Relaxed structures from a DFT study of one Mo atom on free-standing monolayer 1H-WS2 with O in place of one S of the upper face

They can include metastable forms and reference structures, such as a clean host or a free molecule. Learned potentials proposed many of the starting structures, and made any amorphous part.

A slab (MoOS53W27, net moment 2 μB), relaxed in r2SCAN+rVV10:
82
Lattice="14.2655 8.2362 0 -14.2655 8.2362 0 0 0 17" pbc="T T F"
S -0.017 0.087 6.413
S -1.63 2.799 6.53
S 11.05 8.24 6.546
S 1.603 2.754 6.579
S -3.2 5.53 6.617
S -0.015 5.523 6.599
S 3.166 5.479 6.631
S 6.334 5.464 6.644
S 1.564 8.245 6.642
S 4.752 8.22 6.631
S 7.904 8.225 6.615
S 6.315 10.987 6.644
S 9.474 11.001 6.597
S -4.772 13.71 6.628
S -1.605 13.687 6.595
S -6.369 5.512 6.652
S -11.113 8.179 6.701
S -7.961 8.245 6.691
S -4.775 8.264 6.673
S -1.602 8.268 6.659
S -9.517 10.946 6.67
S -6.348 10.973 6.675
S -3.153 10.996 6.686
S 0.016 10.998 6.707
S 3.153 10.988 6.688
S 4.706 13.738 6.72
S 1.572 13.709 6.752
W -1.595 0.949 8.037
W -0.072 14.819 8.036
W 1.492 0.927 8.107
W -3.188 3.673 8.147
W -0.021 3.664 8.123
W 9.505 9.16 8.149
W 3.149 3.648 8.196
W 6.326 3.651 8.228
W -7.933 6.412 8.241
W -4.769 6.415 8.211
W -1.6 6.411 8.187
W 1.572 6.398 8.186
W 4.75 6.389 8.198
W 7.923 6.402 8.194
W 11.095 6.418 8.153
W -0.009 9.147 8.235
W 3.174 9.116 8.203
W 6.339 9.142 8.193
W -6.362 9.155 8.247
W -3.18 9.164 8.239
W -4.758 11.908 8.227
W 4.76 11.88 8.246
W 7.915 11.898 8.194
W -9.556 9.138 8.255
W -1.567 11.925 8.251
W 1.598 11.864 8.314
W 3.13 14.594 8.339
O -0.098 0.126 9.179
S -4.746 2.741 9.726
S -1.588 2.714 9.668
S 1.513 2.718 9.71
S -3.174 5.475 9.746
S -0.018 5.462 9.727
S 7.945 8.242 9.741
S 11.144 8.272 9.674
S -1.513 13.859 9.749
S 4.715 2.747 9.79
S -9.459 5.473 9.824
S -6.333 5.48 9.778
S 3.15 5.477 9.755
S 6.338 5.494 9.77
S 9.531 5.524 9.757
S -11.283 8.241 9.832
S -7.958 8.239 9.815
S -4.766 8.234 9.796
S -1.597 8.217 9.784
S 1.583 8.205 9.772
S 4.767 8.208 9.761
S 3.218 10.878 9.801
S -6.348 10.995 9.799
S -3.171 11.009 9.801
S -0.021 10.962 9.829
S 6.362 10.958 9.776
S 1.975 13.371 10.223
Mo 0.614 15.138 10.587

A slab (MoOS53W27, net moment 2 μB), relaxed in r2SCAN+rVV10:
82
Lattice="14.2655 8.2362 0 -14.2655 8.2362 0 0 0 17" pbc="T T F"
S 14.251 8.241 6.027
S -1.613 2.748 6.155
S 1.584 2.748 6.155
S 4.748 2.755 6.193
S -9.523 5.497 6.188
S -6.356 5.499 6.204
S -3.188 5.494 6.198
S -0.014 5.5 6.183
S 3.159 5.494 6.198
S 6.327 5.499 6.204
S 9.494 5.497 6.188
S -7.94 8.247 6.2
S -4.77 8.243 6.208
S -1.601 8.24 6.202
S 1.572 8.24 6.202
S 4.741 8.242 6.208
S 7.911 8.247 6.2
S -11.107 8.254 6.16
S 11.078 8.254 6.159
S -6.351 10.988 6.205
S -3.178 10.986 6.2
S -0.015 10.98 6.194
S 3.149 10.986 6.199
S 6.322 10.988 6.205
S 9.488 10.991 6.193
S -1.593 13.724 6.16
S 1.564 13.724 6.16
W -1.542 0.891 7.668
W 1.512 0.891 7.669
W -0.015 3.647 7.722
W -3.18 3.651 7.749
W 3.151 3.651 7.749
W 11.098 6.422 7.731
W -9.54 9.161 7.75
W 9.511 9.161 7.749
W -1.591 11.916 7.749
W 1.562 11.916 7.748
W -0.014 14.712 7.664
W 3.138 14.658 7.731
W -6.356 3.668 7.765
W 6.327 3.668 7.765
W -7.948 6.417 7.762
W -4.769 6.409 7.768
W -1.598 6.403 7.758
W 1.569 6.403 7.758
W 4.74 6.409 7.768
W 7.919 6.417 7.762
W -6.358 9.159 7.769
W -3.182 9.159 7.769
W -0.014 9.152 7.763
W 3.153 9.158 7.768
W 6.329 9.159 7.769
W -4.761 11.909 7.761
W 4.732 11.909 7.761
O -0.016 0.013 8.785
S -4.759 2.746 9.32
S -1.566 2.686 9.282
S 1.537 2.686 9.282
S 4.73 2.746 9.321
S -9.548 5.512 9.314
S -6.361 5.499 9.328
S -3.176 5.477 9.322
S -0.014 5.465 9.308
S 3.147 5.477 9.322
S 6.332 5.499 9.328
S 9.519 5.512 9.314
S -7.96 8.247 9.325
S -4.77 8.242 9.332
S -1.597 8.233 9.327
S 1.568 8.233 9.327
S 4.741 8.242 9.332
S 7.931 8.247 9.324
S -11.19 8.25 9.288
S 11.161 8.251 9.288
S -6.349 10.993 9.328
S -3.171 11.003 9.326
S -0.014 10.997 9.32
S 3.143 11.003 9.325
S 6.32 10.993 9.327
S -1.562 13.806 9.31
S 1.535 13.804 9.309
Mo -0.004 15.296 10.973

A slab (MoOS53W27, net moment 2 μB), relaxed in r2SCAN+rVV10:
82
Lattice="14.2655 8.2362 0 -14.2655 8.2362 0 0 0 17" pbc="T T F"
S -0.001 -0.001 5.897
S -11.102 8.25 6.037
S 11.1 8.25 6.037
S -1.575 13.717 6.032
S 1.573 13.717 6.032
S -1.589 2.743 6.055
S 1.587 2.743 6.055
S -4.757 2.753 6.074
S 4.754 2.753 6.074
S -9.509 5.489 6.058
S -6.342 5.494 6.079
S -3.173 5.487 6.082
S -0.001 5.487 6.08
S 3.171 5.487 6.082
S 6.34 5.494 6.079
S 9.507 5.489 6.058
S -7.933 8.242 6.075
S -4.759 8.236 6.084
S -1.59 8.23 6.083
S 1.588 8.23 6.083
S 4.757 8.236 6.084
S 7.931 8.242 6.075
S -6.342 10.982 6.078
S -3.168 10.979 6.073
S -0.001 10.97 6.068
S 3.166 10.979 6.073
S 6.34 10.982 6.078
W -0.001 14.706 7.548
W -3.166 3.648 7.636
W -0.001 3.642 7.626
W 3.163 3.648 7.636
W -6.343 3.663 7.641
W 6.34 3.663 7.641
W -7.937 6.41 7.634
W -4.76 6.405 7.645
W -1.587 6.399 7.645
W 1.585 6.399 7.645
W 4.758 6.405 7.645
W 7.935 6.41 7.634
W -12.747 9.11 7.555
W -0.001 9.149 7.642
W 12.744 9.11 7.555
W -9.532 9.155 7.628
W -6.348 9.153 7.643
W -3.172 9.155 7.644
W 3.17 9.155 7.644
W 6.346 9.153 7.643
W 9.529 9.155 7.628
W -4.75 11.902 7.633
W -1.577 11.908 7.624
W 1.574 11.908 7.624
W 4.748 11.902 7.633
W -3.154 14.649 7.599
W 3.151 14.649 7.599
O -0.001 16.461 8.635
S -1.572 2.667 9.198
S 1.57 2.667 9.198
S -6.353 5.495 9.204
S -3.172 5.477 9.21
S -0.001 5.485 9.226
S 3.169 5.477 9.21
S 6.35 5.494 9.204
S 9.536 5.504 9.185
S -11.166 8.234 9.162
S -7.949 8.239 9.198
S -4.761 8.239 9.207
S -1.588 8.238 9.208
S 1.585 8.238 9.208
S 4.759 8.239 9.207
S 7.947 8.239 9.198
S 11.164 8.234 9.162
S -9.517 10.974 9.201
S -6.336 10.987 9.202
S -3.16 10.999 9.197
S -0.001 10.995 9.194
S 3.157 10.999 9.197
S 6.334 10.987 9.202
S 9.514 10.974 9.201
S 4.727 13.741 9.185
S -1.545 13.783 9.157
S 1.543 13.783 9.157
Mo -0.001 3.615 11.103

A slab (MoOS53W27, net moment 4 μB), relaxed in r2SCAN+rVV10:
82
Lattice="14.2655 8.2362 0 -14.2655 8.2362 0 0 0 17" pbc="T T F"
S -0.001 0.008 5.996
S -1.595 2.753 6.131
S 1.593 2.753 6.131
S -11.092 8.257 6.126
S 11.09 8.257 6.126
S -1.575 13.726 6.13
S 1.573 13.726 6.13
S -4.764 2.76 6.163
S 4.761 2.76 6.164
S -9.51 5.498 6.158
S -6.343 5.503 6.176
S -3.176 5.498 6.171
S -0.001 5.5 6.163
S 3.173 5.498 6.171
S 6.341 5.503 6.176
S 9.507 5.498 6.158
S -4.756 8.246 6.181
S -1.587 8.241 6.179
S 1.585 8.241 6.179
S 4.754 8.246 6.181
S -7.928 8.25 6.171
S 7.926 8.25 6.171
S -6.338 10.99 6.175
S -3.167 10.988 6.172
S -0.001 10.982 6.168
S 3.164 10.988 6.172
S 6.336 10.99 6.175
W -1.531 0.889 7.636
W 1.529 0.889 7.636
W -0.001 14.717 7.642
W -0.001 3.646 7.707
W -6.345 3.67 7.736
W -3.166 3.657 7.715
W 3.164 3.657 7.715
W 6.342 3.67 7.736
W -11.115 6.425 7.697
W -7.936 6.419 7.731
W -4.756 6.412 7.741
W -1.587 6.403 7.736
W 1.585 6.403 7.736
W 4.754 6.412 7.741
W 7.934 6.419 7.731
W 11.112 6.425 7.697
W -9.53 9.165 7.721
W -6.345 9.162 7.74
W -3.169 9.162 7.742
W -0.001 9.159 7.74
W 3.167 9.162 7.742
W 6.342 9.162 7.74
W 9.528 9.165 7.721
W -4.749 11.911 7.732
W -1.576 11.917 7.723
W 1.574 11.917 7.723
W 4.747 11.911 7.732
O -0.001 0.011 8.753
S -1.539 2.671 9.28
S 1.537 2.671 9.28
S -4.745 2.75 9.291
S 4.742 2.75 9.291
S -9.539 5.516 9.282
S -6.35 5.502 9.299
S -3.166 5.478 9.297
S -0.001 5.47 9.289
S 3.164 5.478 9.297
S 6.348 5.502 9.299
S 9.537 5.516 9.282
S -11.173 8.249 9.257
S -7.949 8.249 9.294
S -4.757 8.245 9.305
S -1.585 8.237 9.302
S 1.583 8.237 9.302
S 4.755 8.245 9.305
S 7.947 8.25 9.294
S 11.171 8.249 9.257
S -6.336 10.996 9.3
S -3.159 11.007 9.297
S -0.001 11.004 9.294
S 3.156 11.007 9.297
S 6.334 10.996 9.3
S -1.544 13.799 9.256
S 1.542 13.799 9.256
Mo -0.002 1.097 11.004

A slab (MoOS53W27, net moment 2 μB), relaxed in r2SCAN+rVV10:
82
Lattice="14.2655 8.2362 0 -14.2655 8.2362 0 0 0 17" pbc="T T F"
Mo -1.646 0.951 5.919
S -14.243 8.222 7.719
S 1.604 2.743 7.898
S -4.771 2.754 7.933
S -1.6 2.76 7.872
S 4.763 2.751 7.942
S -9.508 5.489 7.934
S -3.177 5.495 7.943
S 0.002 5.499 7.93
S 3.175 5.49 7.948
S -11.088 8.248 7.9
S -7.926 8.24 7.948
S 7.918 8.239 7.943
S 11.075 8.241 7.872
S -3.168 10.977 7.948
S -0.001 10.971 7.942
S 3.165 10.979 7.948
S -4.762 13.72 7.93
S -1.574 13.711 7.898
S 1.578 13.713 7.9
S -6.346 5.495 7.952
S 6.34 5.493 7.953
S -4.758 8.237 7.958
S -1.588 8.234 7.953
S 1.586 8.236 7.953
S 4.752 8.237 7.958
S -6.34 10.98 7.953
S 6.333 10.983 7.952
W -1.53 0.883 9.399
W -12.737 9.116 9.41
W 0.001 14.708 9.41
W -3.169 3.646 9.49
W 0.001 3.639 9.466
W 3.165 3.647 9.498
W -6.347 3.664 9.513
W 6.341 3.661 9.515
W -11.115 6.417 9.47
W -7.936 6.41 9.51
W -4.758 6.403 9.517
W -1.585 6.395 9.507
W 1.585 6.398 9.509
W 4.754 6.403 9.518
W 7.934 6.41 9.506
W -0.001 9.149 9.515
W -9.527 9.154 9.498
W -6.346 9.152 9.519
W -3.169 9.152 9.518
W 3.166 9.154 9.519
W 6.341 9.154 9.516
W 9.523 9.156 9.49
W -4.749 11.9 9.508
W -1.576 11.906 9.498
W 1.574 11.909 9.498
W 4.745 11.903 9.51
W -3.151 14.651 9.466
O -0.004 0.002 10.473
S -1.557 2.672 11.014
S 1.55 2.678 11.024
S -11.174 8.245 11.026
S 11.173 8.247 11.014
S -1.544 13.79 11.024
S 1.537 13.79 11.026
S -4.744 2.738 11.062
S 4.742 2.739 11.068
S -9.543 5.509 11.059
S -6.35 5.493 11.077
S -3.165 5.466 11.068
S 0 5.453 11.055
S 3.162 5.471 11.073
S 6.349 5.494 11.076
S 9.542 5.508 11.055
S -7.949 8.24 11.073
S -4.757 8.235 11.081
S -1.584 8.225 11.077
S 1.582 8.229 11.078
S 4.755 8.237 11.081
S 7.949 8.243 11.068
S -6.336 10.987 11.078
S -3.158 10.997 11.073
S -0.002 10.995 11.068
S 3.154 10.999 11.073
S 6.333 10.988 11.077

A slab (MoOS53W27, net moment 4 μB), relaxed in r2SCAN+rVV10:
82
Lattice="14.2655 8.2362 0 -14.2655 8.2362 0 0 0 17" pbc="T T F"
Mo -0.004 1.969 5.841
S -0.001 0.003 7.811
S -1.595 2.737 7.959
S 1.592 2.737 7.96
S 4.762 2.75 8.018
S -4.765 2.75 8.018
S -6.343 5.492 8.03
S -3.178 5.488 8.023
S -0.001 5.497 8
S 3.176 5.488 8.023
S 6.341 5.491 8.031
S -11.092 8.244 7.973
S -7.928 8.238 8.024
S -4.758 8.235 8.034
S -1.589 8.234 8.029
S 1.587 8.233 8.029
S 4.755 8.235 8.035
S 7.926 8.237 8.025
S 11.089 8.244 7.974
S -6.339 10.978 8.03
S -3.168 10.978 8.026
S -0.001 10.971 8.021
S 3.166 10.978 8.026
S 6.338 10.978 8.03
S -4.759 13.722 8.011
S -1.572 13.713 7.984
S 1.57 13.713 7.984
S 4.756 13.721 8.011
W -1.526 0.88 9.482
W 1.523 0.88 9.482
W -0.002 3.639 9.537
W -3.151 14.649 9.547
W 3.149 14.649 9.546
W -0.001 14.706 9.505
W -3.167 3.645 9.58
W 3.165 3.646 9.58
W -7.936 6.408 9.585
W -4.758 6.402 9.595
W -1.586 6.393 9.582
W 1.584 6.393 9.582
W 4.755 6.402 9.596
W 7.934 6.407 9.586
W -0.001 9.147 9.591
W -9.53 9.154 9.572
W -6.346 9.15 9.595
W -3.17 9.151 9.595
W 3.168 9.151 9.595
W 6.344 9.15 9.595
W 9.528 9.154 9.573
W -7.924 11.895 9.592
W -4.749 11.899 9.587
W -1.576 11.905 9.578
W 1.575 11.905 9.578
W 4.748 11.9 9.587
W 7.922 11.896 9.592
O 14.263 8.235 10.564
S -1.55 2.674 11.099
S 1.547 2.674 11.098
S 4.741 2.737 11.145
S -3.165 5.47 11.149
S -0.001 5.453 11.13
S 3.162 5.469 11.149
S -11.175 8.242 11.099
S -7.952 8.239 11.147
S 7.949 8.238 11.148
S 11.173 8.242 11.099
S -0.001 10.99 11.147
S 9.521 10.973 11.145
S -4.726 13.742 11.135
S 4.724 13.743 11.135
S -1.545 13.784 11.109
S 1.544 13.784 11.108
S -6.35 5.492 11.154
S 6.347 5.491 11.154
S -4.758 8.235 11.159
S -1.584 8.225 11.152
S 1.582 8.224 11.153
S 4.756 8.235 11.159
S -6.336 10.984 11.155
S -3.159 10.995 11.151
S 3.157 10.995 11.151
S 6.335 10.985 11.155

A slab (MoOS53W27, net moment 2 μB), relaxed in r2SCAN+rVV10:
82
Lattice="14.2655 8.2362 0 -14.2655 8.2362 0 0 0 17" pbc="T T F"
S -13.833 8.48 5.805
Mo 13.613 7.861 7.531
S 11.171 8.226 7.95
S -1.556 13.799 7.949
S -1.59 2.723 8.042
S 1.532 2.679 7.981
S 4.731 2.732 7.987
S -4.747 2.759 8.025
S -6.343 5.488 8.021
S -3.17 5.475 8.032
S -0.01 5.482 8.016
S 3.149 5.468 8.001
S 6.332 5.49 7.996
S 9.515 5.494 7.995
S -11.18 8.224 7.981
S -7.956 8.23 8.002
S -4.761 8.231 8.013
S -1.585 8.232 8.019
S 1.581 8.236 8.021
S 4.747 8.234 8.013
S 7.942 8.25 8.008
S -6.346 10.976 7.996
S -3.151 10.991 8.008
S 0.015 10.983 8.025
S 3.156 10.991 8.033
S 6.336 10.985 8.02
S 1.563 13.734 8.042
S 4.743 13.724 8.016
W 1.406 0.812 9.481
W -1.544 0.906 9.623
W -3.168 3.647 9.607
W -0.004 3.639 9.572
W 3.137 3.618 9.55
W 6.325 3.653 9.552
W -7.939 6.406 9.573
W -4.759 6.405 9.584
W -1.587 6.402 9.587
W 1.578 6.394 9.573
W 4.743 6.391 9.563
W 7.93 6.407 9.555
W 11.112 6.416 9.562
W -9.564 9.145 9.55
W -6.36 9.149 9.563
W 3.167 9.15 9.584
W 6.343 9.147 9.572
W -3.173 9.157 9.572
W -0.004 9.152 9.585
W 9.547 9.161 9.571
W -4.752 11.901 9.555
W -1.559 11.925 9.571
W 1.574 11.906 9.607
W 4.75 11.898 9.588
W 7.924 11.894 9.585
W 0.013 14.683 9.622
W 3.149 14.65 9.573
O 14.229 8.216 10.686
S 1.542 2.634 11.09
S 4.728 2.73 11.11
S -9.522 5.504 11.139
S -6.351 5.495 11.143
S 0.005 5.475 11.139
S 3.157 5.45 11.121
S 6.338 5.482 11.116
S 9.515 5.494 11.115
S -7.968 8.246 11.122
S -4.77 8.248 11.133
S -1.595 8.239 11.144
S 1.583 8.226 11.143
S 4.757 8.219 11.133
S 7.946 8.238 11.122
S -11.214 8.256 11.091
S -6.349 10.985 11.116
S -3.158 11 11.122
S 6.338 10.973 11.144
S -1.544 2.754 11.195
S -3.173 5.492 11.155
S 11.123 8.218 11.152
S -0.017 10.989 11.153
S 3.169 10.979 11.155
S 9.508 10.964 11.153
S -1.587 13.761 11.152
S 1.613 13.759 11.195

A slab (MoOS53W27, net moment 2 μB), relaxed in r2SCAN+rVV10:
82
Lattice="14.2655 8.2362 0 -14.2655 8.2362 0 0 0 17" pbc="T T F"
Mo 12.583 7.267 5.844
S 14.263 8.234 7.807
S -1.597 2.744 7.97
S 1.602 2.739 7.981
S 4.763 2.75 8.019
S -9.508 5.491 8.008
S -6.342 5.494 8.027
S -3.174 5.487 8.021
S 0.001 5.494 8.008
S 3.173 5.489 8.023
S 6.34 5.494 8.027
S 9.503 5.487 7.998
S -7.926 8.24 8.023
S -4.757 8.234 8.032
S -1.587 8.232 8.027
S 1.586 8.234 8.027
S 4.753 8.237 8.032
S 7.922 8.244 8.021
S 11.095 8.247 7.956
S -11.093 8.255 7.981
S -6.338 10.98 8.027
S -3.166 10.976 8.02
S -0.002 10.97 8.015
S 3.165 10.981 8.022
S 6.335 10.982 8.028
S 9.499 10.986 8.015
S -1.575 13.723 7.956
S 1.579 13.717 7.97
W 1.528 0.883 9.503
W 0.002 3.637 9.544
W -11.115 6.419 9.544
W 11.113 6.417 9.535
W 12.739 9.115 9.479
W -0.001 14.711 9.479
W -3.166 3.642 9.569
W 3.165 3.647 9.575
W -6.344 3.663 9.589
W 6.342 3.662 9.589
W -7.934 6.41 9.584
W -4.755 6.401 9.592
W -1.584 6.395 9.583
W 1.583 6.397 9.584
W 4.753 6.404 9.592
W 7.935 6.412 9.58
W -0.001 9.148 9.589
W -9.525 9.154 9.575
W -6.344 9.152 9.592
W -3.169 9.151 9.592
W 3.165 9.155 9.592
W 6.34 9.153 9.592
W 9.523 9.155 9.578
W -4.745 11.902 9.58
W -1.576 11.907 9.577
W 1.571 11.911 9.569
W 4.746 11.904 9.583
O 14.263 8.235 10.56
S -4.745 2.738 11.143
S -1.554 2.672 11.096
S 1.553 2.68 11.106
S 4.745 2.74 11.144
S -9.542 5.509 11.132
S -3.162 5.466 11.144
S -0.001 5.455 11.132
S 3.162 5.472 11.148
S 6.35 5.495 11.15
S 9.542 5.509 11.127
S -11.168 8.242 11.107
S -7.945 8.239 11.148
S 7.944 8.241 11.147
S 11.173 8.24 11.096
S -6.332 10.989 11.15
S -3.157 10.997 11.146
S -0.002 10.994 11.142
S 3.152 11.001 11.145
S -1.544 13.793 11.095
S 1.538 13.791 11.097
S -6.348 5.492 11.152
S -4.756 8.234 11.156
S -1.584 8.226 11.151
S 1.582 8.229 11.152
S 4.753 8.237 11.156
S 6.332 10.988 11.151

A slab (MoOS53W27), relaxed in r2SCAN+rVV10:
82
Lattice="14.2655 8.2362 0 -14.2655 8.2362 0 0 0 17" pbc="T T F"
S 1.804 13.596 6.604
S 0.02 0.159 6.742
S 1.62 2.818 6.832
S 0.012 5.532 6.844
S -11.086 8.297 6.808
S -0.045 10.953 6.848
S -1.791 13.592 6.841
S -1.593 2.787 6.866
S 4.778 2.763 6.858
S -6.335 5.44 6.899
S -9.466 5.477 6.852
S -3.181 5.471 6.889
S 3.203 5.539 6.858
S 6.362 5.508 6.914
S -7.93 8.215 6.867
S -4.789 8.194 6.869
S -1.591 8.223 6.856
S 1.613 8.257 6.862
S 4.808 8.256 6.909
S -3.225 10.929 6.898
S -6.356 10.965 6.888
S 3.196 10.955 6.864
S 6.374 10.958 6.923
S 9.49 5.478 6.961
S 8.009 8.243 6.98
S 9.538 10.909 6.961
S 11.211 8.164 7.098
W 0.045 14.568 7.854
W -11.109 6.447 8.331
W 1.594 1.001 8.389
W 0.018 3.719 8.412
W 3.195 3.707 8.41
W -7.928 6.392 8.441
W -1.578 6.409 8.426
W 1.601 6.432 8.419
W -6.364 9.124 8.441
W -3.202 9.092 8.427
W 0.004 9.142 8.418
W -9.521 9.156 8.413
W 3.186 9.159 8.447
W 1.55 11.902 8.354
W 4.752 11.901 8.44
W -1.408 1.07 8.534
W -3.155 3.665 8.477
W -4.768 6.383 8.451
W 4.764 6.425 8.46
W 7.918 6.395 8.517
W 6.373 9.151 8.505
W -1.637 11.811 8.476
W -7.931 11.889 8.452
W -4.804 11.851 8.486
W 7.943 11.874 8.495
W 9.593 9.121 8.562
W -3.219 14.464 8.65
S 1.361 13.9 9.749
O 0.128 0.589 9.76
S -11.149 8.247 9.943
Mo -0.746 15.254 9.919
S 4.737 2.74 9.988
S 1.628 2.816 9.962
S -6.353 5.486 10.028
S -3.16 5.512 10.013
S 0.023 5.529 9.986
S 3.169 5.513 9.997
S 6.305 5.473 10.04
S -7.96 8.223 9.998
S -4.783 8.202 10.006
S -1.579 8.226 9.988
S 1.589 8.248 9.994
S 4.755 8.249 10.036
S -6.387 10.929 10.03
S -3.227 10.851 10.012
S 0.016 10.968 9.978
S 3.123 11.028 9.971
S 6.324 10.998 10.045
S 4.688 13.757 9.961
S -4.717 2.747 10.075
S -1.531 2.868 10.055
S 7.957 8.231 10.092
S -4.883 13.638 10.116
S 11.297 8.176 10.164
S -1.973 13.327 10.396

A slab (MoOS53W27, net moment 2 μB), relaxed in r2SCAN+rVV10:
82
Lattice="14.2655 8.2362 0 -14.2655 8.2362 0 0 0 17" pbc="T T F"
S -0.098 0.542 6.591
S 1.893 13.333 6.557
S -1.663 2.934 6.927
S 1.605 2.918 6.909
S -11.263 8.18 6.861
S 4.885 13.604 6.883
S 4.737 2.734 6.956
S -6.329 5.439 7.006
S -3.211 5.525 7.005
S 3.199 5.53 7.005
S 6.358 5.482 7.034
S -0.008 5.577 6.978
S -7.969 8.202 6.95
S -4.793 8.224 6.986
S -1.611 8.231 7.004
S 1.61 8.224 7.016
S 4.807 8.209 7.047
S 3.228 10.846 6.981
S -0.059 10.894 6.993
S 6.387 10.904 7.033
S -6.351 10.968 7.005
S -3.181 10.984 7.027
S 7.987 8.208 7.089
S 11.133 8.168 7.125
S 9.505 10.922 7.052
S -4.732 13.699 7.06
S -1.391 13.814 7.35
W 0.682 15.064 7.5
W 3.243 14.477 8.339
W 1.454 1.112 8.422
W -1.531 1.165 8.505
W 3.172 3.683 8.537
W -0.013 3.755 8.518
W -7.949 6.365 8.524
W -9.601 9.107 8.472
W -6.396 9.118 8.538
W 1.581 11.77 8.474
W 4.778 11.85 8.542
W -3.207 3.709 8.578
W -4.791 6.409 8.567
W -1.609 6.423 8.566
W 1.593 6.414 8.571
W 4.773 6.392 8.599
W 7.935 6.362 8.63
W -3.216 9.129 8.565
W 0 9.107 8.575
W 3.203 9.109 8.6
W 6.375 9.111 8.631
W 9.571 9.124 8.648
W -7.954 11.858 8.557
W -4.782 11.861 8.608
W 7.931 11.864 8.601
W -1.58 11.752 8.652
W -3.238 14.512 8.745
Mo -0.694 15.265 9.49
S 1.35 13.854 9.674
O -0.039 0.598 9.787
S -11.263 8.155 9.916
S 1.573 2.813 10.096
S -1.589 2.882 10.131
S -6.379 5.489 10.128
S -3.205 5.529 10.14
S -0.009 5.527 10.126
S 3.172 5.477 10.136
S -8.033 8.211 10.062
S -4.82 8.226 10.122
S -1.614 8.226 10.134
S -9.559 10.897 10.078
S -6.4 10.918 10.126
S 0.054 10.915 10.141
S 3.16 10.985 10.113
S 4.699 13.705 10.076
S -4.74 2.742 10.179
S 6.319 5.428 10.158
S 1.592 8.212 10.152
S 4.775 8.206 10.184
S 7.97 8.201 10.2
S 11.308 8.212 10.2
S -3.223 10.881 10.176
S 6.334 10.967 10.161
S -4.85 13.635 10.247
S -1.798 13.427 10.443

A slab (MoOS53W27, net moment 2 μB), relaxed in r2SCAN+rVV10:
82
Lattice="14.2655 8.2362 0 -14.2655 8.2362 0 0 0 17" pbc="T T F"
S -0.014 0.202 6.759
S -1.615 3.002 6.839
S 1.587 3.004 6.836
S -5.005 13.562 6.93
S -1.812 13.603 6.949
S 1.772 13.608 6.944
S 4.975 13.562 6.93
S -6.285 5.44 7.027
S 6.254 5.441 7.026
S -3.197 5.56 7.003
S 3.167 5.562 7.001
S -0.014 5.656 6.966
S -11.192 8.151 7.014
S -7.983 8.172 7.026
S -4.814 8.221 7.027
S 4.783 8.223 7.027
S 7.949 8.174 7.025
S 11.157 8.161 7.011
S -1.626 8.289 7.014
S 1.597 8.291 7.014
S -9.564 10.934 7.008
S -6.453 10.887 7.026
S -3.267 10.932 7.02
S 3.234 10.934 7.021
S 6.421 10.889 7.027
S 9.532 10.936 7.008
S -0.016 10.981 7.012
W -1.519 1.316 8.431
W 1.495 1.317 8.429
Mo -1.278 15.343 8.434
W 1.218 15.322 8.438
W -3.162 3.716 8.547
W 3.132 3.72 8.545
W -0.013 3.826 8.499
W -7.872 6.325 8.594
W 7.842 6.327 8.593
W -4.759 6.407 8.595
W 4.728 6.408 8.594
W -1.607 6.471 8.566
W 1.578 6.472 8.565
W -9.59 9.096 8.561
W -6.418 9.085 8.6
W -3.239 9.14 8.592
W 3.208 9.142 8.592
W 6.386 9.086 8.6
W 9.552 9.099 8.561
W -0.014 9.174 8.578
W -8.012 11.839 8.591
W -4.899 11.811 8.592
W -1.64 11.816 8.566
W 1.61 11.821 8.567
W 4.867 11.812 8.594
W 7.981 11.84 8.592
W -3.529 14.345 8.553
W 3.502 14.345 8.555
O -0.011 0.29 9.511
S -11.32 8.154 9.999
S 11.283 8.156 9.999
S 4.654 2.687 10.127
S -1.55 2.897 10.144
S 1.524 2.898 10.144
S -3.166 5.52 10.141
S 3.137 5.522 10.141
S -0.014 5.59 10.121
S -8.02 8.18 10.147
S 7.986 8.18 10.148
S -1.613 8.27 10.144
S 1.583 8.271 10.145
S 9.58 10.923 10.129
S -3.243 10.95 10.149
S -0.017 10.988 10.132
S -1.697 13.674 10.082
S 1.66 13.68 10.091
S -6.285 5.437 10.166
S 6.255 5.436 10.164
S -4.807 8.219 10.17
S 4.775 8.22 10.17
S -6.456 10.895 10.168
S 6.424 10.895 10.17
S 3.21 10.952 10.151
S -4.961 13.58 10.237
S 4.931 13.581 10.241
